Relaxed structures from a DFT study of an adlayer of atomic I on Al-terminated Al3Ti(110)

They can include metastable forms and reference structures, such as a clean host or a free molecule. Learned potentials proposed many of the starting structures, and made any amorphous part.

A slab (Al66I5Ti18), relaxed in rev-vdW-DF2 with the first 48 atoms held:
89
Lattice="10.842 0 0 -2.7105 12.9145 0 0 0 25" pbc="T T F"
Al 1.355 2.152 6
Al 4.066 2.152 6
Al 6.776 2.152 6
Al 9.487 2.152 6
Al -1.355 6.457 6
Al 1.355 6.457 6
Al 4.066 6.457 6
Al 6.776 6.457 6
Al -1.355 10.762 6
Al 1.355 10.762 6
Al 4.066 10.762 6
Al 6.776 10.762 6
Al 0 0 7.355
Ti 2.711 0 7.355
Al 5.421 0 7.355
Ti 8.132 0 7.355
Ti 0 4.305 7.355
Al 2.71 4.305 7.355
Ti 5.421 4.305 7.355
Al 8.132 4.305 7.355
Al 0 8.61 7.355
Ti 2.711 8.61 7.355
Al 5.421 8.61 7.355
Ti 8.131 8.61 7.355
Al 1.355 2.152 8.71
Al 4.066 2.152 8.71
Al 6.776 2.152 8.71
Al 9.487 2.152 8.71
Al -1.355 6.457 8.71
Al 1.355 6.457 8.71
Al 4.066 6.457 8.71
Al 6.776 6.457 8.71
Al -1.355 10.762 8.71
Al 1.355 10.762 8.71
Al 4.066 10.762 8.71
Al 6.776 10.762 8.71
Ti 0 0 10.066
Al 2.711 0 10.066
Ti 5.421 0 10.066
Al 8.132 0 10.066
Al 0 4.305 10.066
Ti 2.71 4.305 10.066
Al 5.421 4.305 10.066
Ti 8.132 4.305 10.066
Ti 0 8.61 10.066
Al 2.711 8.61 10.066
Ti 5.421 8.61 10.066
Al 8.131 8.61 10.066
Al 1.357 2.159 11.391
Al 4.065 2.16 11.391
Al 6.775 2.155 11.392
Al 9.488 2.155 11.392
Al -1.348 6.46 11.403
Al 1.361 6.465 11.39
Al 4.059 6.465 11.388
Al 6.769 6.46 11.403
Al -1.351 10.748 11.392
Al 1.355 10.749 11.383
Al 4.066 10.748 11.385
Al 6.772 10.748 11.393
Ti -0.009 4.304 12.735
Ti 5.431 4.305 12.735
Ti 2.71 0.006 12.772
Ti 2.71 8.597 12.818
Ti 8.131 8.593 12.751
Ti 5.422 12.91 12.772
Al 2.71 4.309 12.897
Al 8.132 4.278 12.913
Al -0.004 8.618 12.918
Al 5.424 8.621 12.915
Al 5.422 0.011 13.042
Al 0 0.003 13.053
Al 1.244 6.367 14.028
Al 4.176 6.371 14.025
Al 1.326 2.211 14.095
Al 4.095 2.215 14.096
Al 6.75 2.216 14.095
Al 9.516 2.212 14.096
Al 6.809 6.447 14.052
Al 9.454 6.445 14.051
Al -1.387 10.713 14.098
Al 1.369 10.74 14.084
Al 4.052 10.742 14.089
Al 6.807 10.714 14.101
I 2.709 7.419 16.098
I 8.129 2.14 16.502
I 2.713 2.232 16.503
I 5.405 10.701 16.51
I 0.02 10.751 16.504

A slab (Al66I5Ti18), relaxed in rev-vdW-DF2 with the first 48 atoms held:
89
Lattice="10.842 0 0 -2.7105 12.9145 0 0 0 25" pbc="T T F"
Al 1.355 2.152 6
Al 4.066 2.152 6
Al 6.776 2.152 6
Al 9.487 2.152 6
Al -1.355 6.457 6
Al 1.355 6.457 6
Al 4.066 6.457 6
Al 6.776 6.457 6
Al -1.355 10.762 6
Al 1.355 10.762 6
Al 4.066 10.762 6
Al 6.776 10.762 6
Al 0 0 7.355
Ti 2.711 0 7.355
Al 5.421 0 7.355
Ti 8.132 0 7.355
Ti 0 4.305 7.355
Al 2.71 4.305 7.355
Ti 5.421 4.305 7.355
Al 8.132 4.305 7.355
Al 0 8.61 7.355
Ti 2.711 8.61 7.355
Al 5.421 8.61 7.355
Ti 8.131 8.61 7.355
Al 1.355 2.152 8.71
Al 4.066 2.152 8.71
Al 6.776 2.152 8.71
Al 9.487 2.152 8.71
Al -1.355 6.457 8.71
Al 1.355 6.457 8.71
Al 4.066 6.457 8.71
Al 6.776 6.457 8.71
Al -1.355 10.762 8.71
Al 1.355 10.762 8.71
Al 4.066 10.762 8.71
Al 6.776 10.762 8.71
Ti 0 0 10.066
Al 2.711 0 10.066
Ti 5.421 0 10.066
Al 8.132 0 10.066
Al 0 4.305 10.066
Ti 2.71 4.305 10.066
Al 5.421 4.305 10.066
Ti 8.132 4.305 10.066
Ti 0 8.61 10.066
Al 2.711 8.61 10.066
Ti 5.421 8.61 10.066
Al 8.131 8.61 10.066
Al 1.359 2.156 11.396
Al 4.063 2.156 11.396
Al 6.774 2.152 11.411
Al 9.49 2.151 11.411
Al -1.353 6.459 11.387
Al 1.355 6.455 11.387
Al 4.066 6.454 11.387
Al 6.775 6.459 11.388
Al 4.067 10.749 11.391
Al -1.353 10.75 11.391
Al 1.354 10.75 11.391
Al 6.775 10.75 11.39
Ti -0.009 4.311 12.741
Ti 5.431 4.311 12.741
Ti 2.71 8.607 12.74
Ti 8.131 8.619 12.742
Ti 8.132 0.011 12.76
Ti 0.001 12.909 12.773
Al 2.711 4.301 12.903
Al 8.131 4.338 12.935
Al -0.001 8.625 12.935
Al 5.422 8.627 12.948
Al 0.002 0.01 13.033
Al 5.42 0.012 13.035
Al 1.292 2.219 14.091
Al 4.131 2.22 14.093
Al 6.799 2.188 14.064
Al 9.465 2.188 14.065
Al -1.324 6.424 14.073
Al 1.319 6.415 14.073
Al 4.103 6.413 14.072
Al 6.744 6.421 14.075
Al -1.378 10.743 14.113
Al 1.38 10.74 14.11
Al 4.04 10.744 14.104
Al 6.801 10.746 14.103
I 2.715 6.774 16.436
I 8.13 6.853 16.435
I 2.711 2.052 16.456
I 0.005 10.566 16.521
I 5.42 10.762 16.517

A slab (Al66I5Ti18), relaxed in rev-vdW-DF2 with the first 48 atoms held:
89
Lattice="10.842 0 0 -2.7105 12.9145 0 0 0 25" pbc="T T F"
Al 1.355 2.152 6
Al 4.066 2.152 6
Al 6.776 2.152 6
Al 9.487 2.152 6
Al -1.355 6.457 6
Al 1.355 6.457 6
Al 4.066 6.457 6
Al 6.776 6.457 6
Al -1.355 10.762 6
Al 1.355 10.762 6
Al 4.066 10.762 6
Al 6.776 10.762 6
Al 0 0 7.355
Ti 2.711 0 7.355
Al 5.421 0 7.355
Ti 8.132 0 7.355
Ti 0 4.305 7.355
Al 2.71 4.305 7.355
Ti 5.421 4.305 7.355
Al 8.132 4.305 7.355
Al 0 8.61 7.355
Ti 2.711 8.61 7.355
Al 5.421 8.61 7.355
Ti 8.131 8.61 7.355
Al 1.355 2.152 8.71
Al 4.066 2.152 8.71
Al 6.776 2.152 8.71
Al 9.487 2.152 8.71
Al -1.355 6.457 8.71
Al 1.355 6.457 8.71
Al 4.066 6.457 8.71
Al 6.776 6.457 8.71
Al -1.355 10.762 8.71
Al 1.355 10.762 8.71
Al 4.066 10.762 8.71
Al 6.776 10.762 8.71
Ti 0 0 10.066
Al 2.711 0 10.066
Ti 5.421 0 10.066
Al 8.132 0 10.066
Al 0 4.305 10.066
Ti 2.71 4.305 10.066
Al 5.421 4.305 10.066
Ti 8.132 4.305 10.066
Ti 0 8.61 10.066
Al 2.711 8.61 10.066
Ti 5.421 8.61 10.066
Al 8.131 8.61 10.066
Al 1.357 2.16 11.393
Al 4.066 2.161 11.394
Al 6.775 2.158 11.393
Al 9.488 2.157 11.393
Al -1.351 6.458 11.401
Al 1.358 6.457 11.39
Al 4.063 6.457 11.389
Al 6.772 6.459 11.401
Al 4.067 10.75 11.388
Al -1.354 10.752 11.394
Al 1.353 10.751 11.387
Al 6.775 10.752 11.394
Ti -0.006 4.317 12.736
Ti 5.43 4.318 12.736
Ti 2.71 8.608 12.743
Ti 8.131 8.593 12.748
Ti 2.712 0.002 12.78
Ti 5.421 12.907 12.779
Al 2.711 4.325 12.899
Al 8.133 4.285 12.913
Al 0.004 8.618 12.925
Al 5.417 8.619 12.923
Al 0 0.002 13.055
Al 5.422 0.007 13.055
Al 1.322 2.226 14.089
Al 4.101 2.228 14.09
Al 6.749 2.219 14.092
Al 9.518 2.216 14.093
Al 1.285 6.413 14.076
Al 4.138 6.415 14.073
Al 6.8 6.446 14.051
Al 9.465 6.446 14.05
Al -1.384 10.71 14.107
Al 1.378 10.722 14.098
Al 4.043 10.722 14.101
Al 6.806 10.708 14.107
I 2.714 6.845 16.399
I 2.713 2.142 16.484
I 8.131 2.117 16.493
I 0.01 10.673 16.512
I 5.413 10.659 16.513

A slab (Al66I6Ti18), relaxed in rev-vdW-DF2 with the first 48 atoms held:
90
Lattice="10.842 0 0 -2.7105 12.9145 0 0 0 25" pbc="T T F"
Al 1.355 2.152 6
Al 4.066 2.152 6
Al 6.776 2.152 6
Al 9.487 2.152 6
Al -1.355 6.457 6
Al 1.355 6.457 6
Al 4.066 6.457 6
Al 6.776 6.457 6
Al -1.355 10.762 6
Al 1.355 10.762 6
Al 4.066 10.762 6
Al 6.776 10.762 6
Al 0 0 7.355
Ti 2.711 0 7.355
Al 5.421 0 7.355
Ti 8.132 0 7.355
Ti 0 4.305 7.355
Al 2.71 4.305 7.355
Ti 5.421 4.305 7.355
Al 8.132 4.305 7.355
Al 0 8.61 7.355
Ti 2.711 8.61 7.355
Al 5.421 8.61 7.355
Ti 8.131 8.61 7.355
Al 1.355 2.152 8.71
Al 4.066 2.152 8.71
Al 6.776 2.152 8.71
Al 9.487 2.152 8.71
Al -1.355 6.457 8.71
Al 1.355 6.457 8.71
Al 4.066 6.457 8.71
Al 6.776 6.457 8.71
Al -1.355 10.762 8.71
Al 1.355 10.762 8.71
Al 4.066 10.762 8.71
Al 6.776 10.762 8.71
Ti 0 0 10.066
Al 2.711 0 10.066
Ti 5.421 0 10.066
Al 8.132 0 10.066
Al 0 4.305 10.066
Ti 2.71 4.305 10.066
Al 5.421 4.305 10.066
Ti 8.132 4.305 10.066
Ti 0 8.61 10.066
Al 2.711 8.61 10.066
Ti 5.421 8.61 10.066
Al 8.131 8.61 10.066
Al 1.358 2.144 11.39
Al 4.069 2.145 11.391
Al 6.779 2.144 11.39
Al 9.49 2.145 11.391
Al -1.353 6.449 11.39
Al 4.068 6.449 11.39
Al 6.779 6.45 11.391
Al 1.358 6.45 11.391
Al -1.352 10.755 11.391
Al 1.357 10.754 11.39
Al 4.069 10.755 11.391
Al 6.779 10.754 11.39
Ti 2.715 0.006 12.738
Ti 8.136 0.006 12.738
Ti 0.004 4.311 12.738
Ti 5.425 4.311 12.738
Ti 2.714 8.616 12.738
Ti 8.136 8.616 12.738
Al 0.004 0.022 12.971
Al 5.425 0.022 12.971
Al 2.715 4.327 12.971
Al 8.136 4.327 12.971
Al 0.004 8.632 12.971
Al 5.425 8.632 12.97
Al 1.389 2.142 14.097
Al 4.044 2.142 14.1
Al 6.81 2.142 14.097
Al 9.465 2.143 14.1
Al -1.322 6.447 14.097
Al 1.333 6.448 14.1
Al 4.099 6.447 14.097
Al 6.754 6.448 14.1
Al -1.377 10.753 14.101
Al 1.389 10.753 14.097
Al 4.044 10.753 14.101
Al 6.81 10.752 14.097
I 0.011 2.265 16.505
I 5.432 2.264 16.505
I 2.721 6.568 16.505
I 8.142 6.567 16.505
I 0.011 10.869 16.506
I 5.432 10.869 16.506

A slab (Al66I6Ti18), relaxed in rev-vdW-DF2 with the first 48 atoms held:
90
Lattice="10.842 0 0 -2.7105 12.9145 0 0 0 25" pbc="T T F"
Al 1.355 2.152 6
Al 4.066 2.152 6
Al 6.776 2.152 6
Al 9.487 2.152 6
Al -1.355 6.457 6
Al 1.355 6.457 6
Al 4.066 6.457 6
Al 6.776 6.457 6
Al -1.355 10.762 6
Al 1.355 10.762 6
Al 4.066 10.762 6
Al 6.776 10.762 6
Al 0 0 7.355
Ti 2.711 0 7.355
Al 5.421 0 7.355
Ti 8.132 0 7.355
Ti 0 4.305 7.355
Al 2.71 4.305 7.355
Ti 5.421 4.305 7.355
Al 8.132 4.305 7.355
Al 0 8.61 7.355
Ti 2.711 8.61 7.355
Al 5.421 8.61 7.355
Ti 8.131 8.61 7.355
Al 1.355 2.152 8.71
Al 4.066 2.152 8.71
Al 6.776 2.152 8.71
Al 9.487 2.152 8.71
Al -1.355 6.457 8.71
Al 1.355 6.457 8.71
Al 4.066 6.457 8.71
Al 6.776 6.457 8.71
Al -1.355 10.762 8.71
Al 1.355 10.762 8.71
Al 4.066 10.762 8.71
Al 6.776 10.762 8.71
Ti 0 0 10.066
Al 2.711 0 10.066
Ti 5.421 0 10.066
Al 8.132 0 10.066
Al 0 4.305 10.066
Ti 2.71 4.305 10.066
Al 5.421 4.305 10.066
Ti 8.132 4.305 10.066
Ti 0 8.61 10.066
Al 2.711 8.61 10.066
Ti 5.421 8.61 10.066
Al 8.131 8.61 10.066
Al 1.354 2.166 11.386
Al 4.061 2.169 11.389
Al 6.781 2.169 11.389
Al 9.487 2.167 11.387
Al -1.353 6.451 11.385
Al 1.354 6.45 11.386
Al 4.061 6.458 11.387
Al 6.781 6.458 11.387
Al -1.357 10.757 11.392
Al 1.356 10.757 11.392
Al 4.065 10.758 11.394
Al 6.776 10.758 11.393
Ti 5.421 4.309 12.735
Ti 2.713 8.609 12.722
Ti 8.127 8.609 12.723
Ti 2.711 0 12.773
Ti 8.129 0.003 12.775
Ti 0.001 4.314 12.808
Al 2.718 4.295 12.931
Al 8.125 4.294 12.929
Al 0 8.619 12.895
Al 5.42 8.603 12.9
Al 8.131 12.903 13.048
Al 2.709 12.905 13.058
Al 1.427 6.556 14.022
Al 9.413 6.552 14.021
Al 1.339 2.169 14.096
Al 4.095 2.185 14.1
Al 6.748 2.185 14.103
Al 9.501 2.167 14.101
Al 4.046 6.497 14.078
Al 6.794 6.496 14.079
Al -1.386 10.696 14.095
Al 1.384 10.697 14.093
Al 4.029 10.686 14.088
Al 6.809 10.684 14.087
I 0.002 5.546 16.145
I 2.703 2.223 16.512
I 8.135 2.28 16.517
I 5.417 6.198 16.468
I -0.002 10.721 16.498
I 5.422 10.834 16.476

A slab (Al66I6Ti18), relaxed in rev-vdW-DF2 with the first 48 atoms held:
90
Lattice="10.842 0 0 -2.7105 12.9145 0 0 0 25" pbc="T T F"
Al 1.355 2.152 6
Al 4.066 2.152 6
Al 6.776 2.152 6
Al 9.487 2.152 6
Al -1.355 6.457 6
Al 1.355 6.457 6
Al 4.066 6.457 6
Al 6.776 6.457 6
Al -1.355 10.762 6
Al 1.355 10.762 6
Al 4.066 10.762 6
Al 6.776 10.762 6
Al 0 0 7.355
Ti 2.711 0 7.355
Al 5.421 0 7.355
Ti 8.132 0 7.355
Ti 0 4.305 7.355
Al 2.71 4.305 7.355
Ti 5.421 4.305 7.355
Al 8.132 4.305 7.355
Al 0 8.61 7.355
Ti 2.711 8.61 7.355
Al 5.421 8.61 7.355
Ti 8.131 8.61 7.355
Al 1.355 2.152 8.71
Al 4.066 2.152 8.71
Al 6.776 2.152 8.71
Al 9.487 2.152 8.71
Al -1.355 6.457 8.71
Al 1.355 6.457 8.71
Al 4.066 6.457 8.71
Al 6.776 6.457 8.71
Al -1.355 10.762 8.71
Al 1.355 10.762 8.71
Al 4.066 10.762 8.71
Al 6.776 10.762 8.71
Ti 0 0 10.066
Al 2.711 0 10.066
Ti 5.421 0 10.066
Al 8.132 0 10.066
Al 0 4.305 10.066
Ti 2.71 4.305 10.066
Al 5.421 4.305 10.066
Ti 8.132 4.305 10.066
Ti 0 8.61 10.066
Al 2.711 8.61 10.066
Ti 5.421 8.61 10.066
Al 8.131 8.61 10.066
Al 1.355 2.158 11.394
Al 4.066 2.158 11.394
Al 6.776 2.158 11.394
Al 9.487 2.158 11.394
Al -1.354 6.456 11.386
Al 1.353 6.456 11.386
Al 4.067 6.456 11.386
Al 6.774 6.456 11.386
Al -1.354 10.749 11.39
Al 1.353 10.749 11.39
Al 4.067 10.748 11.391
Al 6.774 10.749 11.39
Ti 0 4.315 12.722
Ti 5.421 4.315 12.722
Ti 2.709 8.607 12.738
Ti 8.13 8.608 12.739
Ti 0 12.911 12.78
Ti 5.421 12.911 12.78
Al 2.71 4.313 12.897
Al 8.131 4.312 12.897
Al -0.001 8.621 12.938
Al 5.42 8.621 12.938
Al -0.001 0.01 13.059
Al 5.42 0.01 13.059
Al 1.32 2.232 14.086
Al 4.1 2.231 14.089
Al 6.741 2.232 14.086
Al 9.521 2.231 14.089
Al -1.319 6.407 14.072
Al 1.318 6.408 14.073
Al 4.101 6.408 14.073
Al 6.739 6.407 14.072
Al -1.382 10.73 14.109
Al 1.38 10.729 14.109
Al 4.039 10.729 14.109
Al 6.8 10.729 14.108
I 2.711 6.757 16.438
I 8.132 6.764 16.436
I 2.709 2.09 16.476
I 8.13 2.092 16.476
I -0.001 10.61 16.518
I 5.421 10.611 16.518

A slab (Al66I6Ti18), relaxed in rev-vdW-DF2 with the first 48 atoms held:
90
Lattice="10.842 0 0 -2.7105 12.9145 0 0 0 25" pbc="T T F"
Al 1.355 2.152 6
Al 4.066 2.152 6
Al 6.776 2.152 6
Al 9.487 2.152 6
Al -1.355 6.457 6
Al 1.355 6.457 6
Al 4.066 6.457 6
Al 6.776 6.457 6
Al -1.355 10.762 6
Al 1.355 10.762 6
Al 4.066 10.762 6
Al 6.776 10.762 6
Al 0 0 7.355
Ti 2.711 0 7.355
Al 5.421 0 7.355
Ti 8.132 0 7.355
Ti 0 4.305 7.355
Al 2.71 4.305 7.355
Ti 5.421 4.305 7.355
Al 8.132 4.305 7.355
Al 0 8.61 7.355
Ti 2.711 8.61 7.355
Al 5.421 8.61 7.355
Ti 8.131 8.61 7.355
Al 1.355 2.152 8.71
Al 4.066 2.152 8.71
Al 6.776 2.152 8.71
Al 9.487 2.152 8.71
Al -1.355 6.457 8.71
Al 1.355 6.457 8.71
Al 4.066 6.457 8.71
Al 6.776 6.457 8.71
Al -1.355 10.762 8.71
Al 1.355 10.762 8.71
Al 4.066 10.762 8.71
Al 6.776 10.762 8.71
Ti 0 0 10.066
Al 2.711 0 10.066
Ti 5.421 0 10.066
Al 8.132 0 10.066
Al 0 4.305 10.066
Ti 2.71 4.305 10.066
Al 5.421 4.305 10.066
Ti 8.132 4.305 10.066
Ti 0 8.61 10.066
Al 2.711 8.61 10.066
Ti 5.421 8.61 10.066
Al 8.131 8.61 10.066
Al 1.354 2.161 11.376
Al 4.061 2.162 11.391
Al 6.78 2.164 11.392
Al 9.485 2.167 11.383
Al 1.346 6.447 11.398
Al -1.354 6.456 11.359
Al 4.065 6.457 11.392
Al 6.785 6.467 11.399
Al -1.353 10.747 11.383
Al 1.352 10.751 11.391
Al 4.071 10.752 11.391
Al 6.778 10.753 11.376
Ti 5.414 4.303 12.739
Ti 2.718 8.611 12.739
Ti 8.128 0.013 12.757
Ti 0.012 4.296 12.829
Ti 8.121 8.618 12.831
Ti 0.004 12.903 12.757
Al 2.717 4.281 12.907
Al 8.132 4.292 12.911
Al 0 8.622 12.913
Al 5.415 8.632 12.907
Al 0 0 13.016
Al 5.421 0 13.045
Al 6.675 6.357 14.04
Al -1.356 6.457 13.984
Al 4.067 6.455 14.027
Al 1.461 6.555 14.036
Al 1.349 2.162 14.068
Al 4.104 2.196 14.088
Al 6.75 2.193 14.105
Al 9.494 2.156 14.091
Al 1.383 10.721 14.103
Al 4.026 10.717 14.086
Al -1.361 10.76 14.091
Al 6.783 10.754 14.067
I 0.237 5.251 16.058
I 7.884 7.669 16.065
I 2.703 2.009 16.479
I 8.159 2.329 16.518
I -0.024 10.604 16.518
I 5.426 10.929 16.474

A slab (Al66I7Ti18), relaxed in rev-vdW-DF2 with the first 48 atoms held:
91
Lattice="10.842 0 0 -2.7105 12.9145 0 0 0 25" pbc="T T F"
Al 1.355 2.152 6
Al 4.066 2.152 6
Al 6.776 2.152 6
Al 9.487 2.152 6
Al -1.355 6.457 6
Al 1.355 6.457 6
Al 4.066 6.457 6
Al 6.776 6.457 6
Al -1.355 10.762 6
Al 1.355 10.762 6
Al 4.066 10.762 6
Al 6.776 10.762 6
Al 0 0 7.355
Ti 2.711 0 7.355
Al 5.421 0 7.355
Ti 8.132 0 7.355
Ti 0 4.305 7.355
Al 2.71 4.305 7.355
Ti 5.421 4.305 7.355
Al 8.132 4.305 7.355
Al 0 8.61 7.355
Ti 2.711 8.61 7.355
Al 5.421 8.61 7.355
Ti 8.131 8.61 7.355
Al 1.355 2.152 8.71
Al 4.066 2.152 8.71
Al 6.776 2.152 8.71
Al 9.487 2.152 8.71
Al -1.355 6.457 8.71
Al 1.355 6.457 8.71
Al 4.066 6.457 8.71
Al 6.776 6.457 8.71
Al -1.355 10.762 8.71
Al 1.355 10.762 8.71
Al 4.066 10.762 8.71
Al 6.776 10.762 8.71
Ti 0 0 10.066
Al 2.711 0 10.066
Ti 5.421 0 10.066
Al 8.132 0 10.066
Al 0 4.305 10.066
Ti 2.71 4.305 10.066
Al 5.421 4.305 10.066
Ti 8.132 4.305 10.066
Ti 0 8.61 10.066
Al 2.711 8.61 10.066
Ti 5.421 8.61 10.066
Al 8.131 8.61 10.066
Al 1.349 2.142 11.392
Al 4.068 2.142 11.394
Al 6.773 2.141 11.377
Al 9.485 2.14 11.381
Al -1.352 6.469 11.377
Al 1.353 6.468 11.394
Al 4.072 6.468 11.392
Al 6.778 6.469 11.381
Al -1.369 10.754 11.373
Al 1.355 10.762 11.431
Al 4.08 10.77 11.373
Al 6.776 10.762 11.363
Ti 2.703 0 12.721
Ti 2.718 8.609 12.721
Ti 8.117 0.007 12.823
Ti 0.005 4.297 12.76
Ti 5.416 4.313 12.76
Ti 8.146 8.603 12.823
Al 10.834 0.021 12.902
Al 0.023 8.614 12.921
Al 5.429 8.589 12.901
Al 2.688 12.911 12.921
Al 8.132 4.305 13.014
Al 2.71 4.305 13.055
Al 3.982 10.653 13.996
Al 6.776 10.762 13.98
Al -1.271 10.871 13.996
Al 1.381 2.11 14.103
Al 4.019 2.09 14.088
Al 6.785 2.144 14.061
Al 9.478 2.151 14.089
Al 1.402 6.52 14.089
Al 4.04 6.5 14.103
Al 6.785 6.459 14.09
Al 9.478 6.466 14.062
Al 1.355 10.763 14.245
I 8.332 9.533 15.993
I 5.22 11.993 15.993
I -0.027 1.981 16.507
I 5.442 2.31 16.456
I -0.02 6.304 16.457
I 5.447 6.634 16.507
I 1.354 10.764 16.851

A slab (Al66I7Ti18), relaxed in rev-vdW-DF2 with the first 48 atoms held:
91
Lattice="10.842 0 0 -2.7105 12.9145 0 0 0 25" pbc="T T F"
Al 1.355 2.152 6
Al 4.066 2.152 6
Al 6.776 2.152 6
Al 9.487 2.152 6
Al -1.355 6.457 6
Al 1.355 6.457 6
Al 4.066 6.457 6
Al 6.776 6.457 6
Al -1.355 10.762 6
Al 1.355 10.762 6
Al 4.066 10.762 6
Al 6.776 10.762 6
Al 0 0 7.355
Ti 2.711 0 7.355
Al 5.421 0 7.355
Ti 8.132 0 7.355
Ti 0 4.305 7.355
Al 2.71 4.305 7.355
Ti 5.421 4.305 7.355
Al 8.132 4.305 7.355
Al 0 8.61 7.355
Ti 2.711 8.61 7.355
Al 5.421 8.61 7.355
Ti 8.131 8.61 7.355
Al 1.355 2.152 8.71
Al 4.066 2.152 8.71
Al 6.776 2.152 8.71
Al 9.487 2.152 8.71
Al -1.355 6.457 8.71
Al 1.355 6.457 8.71
Al 4.066 6.457 8.71
Al 6.776 6.457 8.71
Al -1.355 10.762 8.71
Al 1.355 10.762 8.71
Al 4.066 10.762 8.71
Al 6.776 10.762 8.71
Ti 0 0 10.066
Al 2.711 0 10.066
Ti 5.421 0 10.066
Al 8.132 0 10.066
Al 0 4.305 10.066
Ti 2.71 4.305 10.066
Al 5.421 4.305 10.066
Ti 8.132 4.305 10.066
Ti 0 8.61 10.066
Al 2.711 8.61 10.066
Ti 5.421 8.61 10.066
Al 8.131 8.61 10.066
Al 1.349 2.145 11.387
Al 4.068 2.144 11.392
Al 6.773 2.143 11.371
Al 9.484 2.144 11.374
Al 1.355 6.449 11.395
Al 4.071 6.448 11.394
Al 6.783 6.447 11.401
Al 9.484 6.448 11.398
Al -1.374 10.759 11.376
Al 1.353 10.765 11.434
Al 4.082 10.776 11.378
Al 6.781 10.766 11.372
Ti 2.703 0.023 12.724
Ti 0.002 4.31 12.715
Ti 5.416 4.311 12.716
Ti 8.118 0.037 12.839
Ti 2.716 8.609 12.755
Ti 8.148 8.585 12.823
Al -0.007 0.037 12.914
Al 5.397 0.016 12.927
Al 8.131 4.34 12.9
Al 2.709 4.334 12.954
Al 0.028 8.638 13.016
Al 5.424 8.605 13.012
Al 3.996 10.702 14.013
Al 6.771 10.783 13.994
Al -1.273 10.879 13.995
Al 4.019 2.134 14.086
Al 1.38 2.152 14.092
Al 6.779 2.206 14.052
Al 9.476 2.211 14.071
Al -1.328 6.417 14.126
Al 1.323 6.438 14.111
Al 4.104 6.422 14.109
Al 6.76 6.41 14.137
Al 1.354 10.806 14.246
I 8.313 9.63 16.026
I 5.206 12.102 15.993
I 5.418 2.42 16.446
I -0.025 2.216 16.489
I 8.132 5.802 16.503
I 2.723 6.475 16.501
I 1.335 10.856 16.85

A slab (Al66I7Ti18), relaxed in rev-vdW-DF2 with the first 48 atoms held:
91
Lattice="10.842 0 0 -2.7105 12.9145 0 0 0 25" pbc="T T F"
Al 1.355 2.152 6
Al 4.066 2.152 6
Al 6.776 2.152 6
Al 9.487 2.152 6
Al -1.355 6.457 6
Al 1.355 6.457 6
Al 4.066 6.457 6
Al 6.776 6.457 6
Al -1.355 10.762 6
Al 1.355 10.762 6
Al 4.066 10.762 6
Al 6.776 10.762 6
Al 0 0 7.355
Ti 2.711 0 7.355
Al 5.421 0 7.355
Ti 8.132 0 7.355
Ti 0 4.305 7.355
Al 2.71 4.305 7.355
Ti 5.421 4.305 7.355
Al 8.132 4.305 7.355
Al 0 8.61 7.355
Ti 2.711 8.61 7.355
Al 5.421 8.61 7.355
Ti 8.131 8.61 7.355
Al 1.355 2.152 8.71
Al 4.066 2.152 8.71
Al 6.776 2.152 8.71
Al 9.487 2.152 8.71
Al -1.355 6.457 8.71
Al 1.355 6.457 8.71
Al 4.066 6.457 8.71
Al 6.776 6.457 8.71
Al -1.355 10.762 8.71
Al 1.355 10.762 8.71
Al 4.066 10.762 8.71
Al 6.776 10.762 8.71
Ti 0 0 10.066
Al 2.711 0 10.066
Ti 5.421 0 10.066
Al 8.132 0 10.066
Al 0 4.305 10.066
Ti 2.71 4.305 10.066
Al 5.421 4.305 10.066
Ti 8.132 4.305 10.066
Ti 0 8.61 10.066
Al 2.711 8.61 10.066
Ti 5.421 8.61 10.066
Al 8.131 8.61 10.066
Al 1.352 2.14 11.392
Al 4.069 2.144 11.39
Al 6.776 2.145 11.374
Al 9.489 2.141 11.378
Al -1.351 6.474 11.374
Al 1.352 6.472 11.374
Al 4.069 6.474 11.382
Al 6.773 6.477 11.383
Al 1.358 10.749 11.391
Al -1.357 10.751 11.39
Al 4.073 10.767 11.364
Al 6.769 10.765 11.365
Ti 2.711 0.009 12.731
Ti 0.004 4.289 12.748
Ti 5.42 4.312 12.741
Ti 8.132 0.031 12.819
Ti 2.703 8.601 12.83
Ti 8.141 8.602 12.83
Al 0.001 0.026 12.906
Al 5.422 0.029 12.911
Al 0.001 8.592 12.891
Al 5.421 8.595 12.936
Al 2.714 4.285 13.028
Al 8.131 4.307 13.008
Al 4.035 10.753 13.986
Al 6.804 10.76 13.989
Al -1.301 10.864 14.03
Al 1.302 10.861 14.031
Al 1.387 2.106 14.104
Al 4.034 2.108 14.094
Al 6.782 2.165 14.07
Al 9.49 2.164 14.086
Al 1.376 6.449 14.056
Al 4.056 6.445 14.089
Al 6.784 6.451 14.092
Al 9.471 6.461 14.057
I 5.385 12.082 15.997
I 2.342 9.488 16.11
I 8.466 9.52 16.114
I -0.011 6.163 16.439
I 0.011 1.974 16.514
I 5.435 2.206 16.493
I 5.421 6.574 16.514
